Relaxed point defects in Mg3ZnN (Pm-3m)

Each is one defect in a periodic cell, named by the atoms that it adds and removes. Nearby atoms may have rearranged, and its site needn't be the most stable one. Unless it was free, the lattice is the bulk crystal's, which may come from another functional.

One N vacancy (Mg30N9Zn10), relaxed in r2SCAN:
49
Lattice="8.4961 0 -4.2481 4.2481 0 8.4961 0 -8.4961 4.2481" pbc="T T T"
Mg 8.49 -2.16 -2.11
N 6.375 -2.125 -2.092
Mg 6.347 -0.002 -2.099
Mg 6.359 -6.374 0.017
Mg 6.374 -2.122 0.016
Zn 8.567 -4.307 0.078
Mg 4.238 -6.368 2.104
N 6.34 -6.374 2.135
Mg 8.431 -6.373 2.13
Mg 2.114 -4.266 2.094
Mg 6.356 -4.248 2.128
Mg 10.626 -4.168 2.136
N 2.108 -2.173 2.109
Mg 4.24 -2.152 2.119
N 6.372 -2.124 2.124
Mg 8.504 -2.096 2.129
N 10.636 -2.075 2.139
Mg 2.118 -0.08 2.112
Mg 6.388 0 2.12
Zn 8.561 -8.442 4.189
Mg 2.121 -6.375 4.181
Mg 6.372 -6.372 4.248
Zn 8.557 -4.3 4.186
Mg 2.124 -2.124 4.248
Mg 6.371 -2.126 4.233
Zn 0.064 -8.439 4.308
Zn 4.187 -8.444 4.31
Mg 10.623 -6.369 4.315
Zn 4.183 -4.302 4.307
Mg 10.636 -2.095 4.271
Zn 8.501 -0.001 4.253
Mg 6.397 -4.246 6.347
N 6.369 -2.123 6.341
Mg 6.376 -0.002 6.336
Mg 10.63 -8.478 6.402
Mg 4.313 -6.371 6.367
N 6.404 -6.371 6.361
Mg 8.506 -6.376 6.393
N 10.626 -6.365 6.407
Mg 10.616 -4.246 6.408
Mg 4.254 -2.088 6.358
Mg 8.496 -2.124 6.372
Zn 4.177 -8.437 8.419
Zn 4.184 -4.305 8.436
Mg 6.385 -6.371 8.479
Zn 8.491 -4.247 8.491
Mg 6.356 -2.153 8.473
Mg 4.248 -6.372 10.62
N 6.367 -6.38 10.585
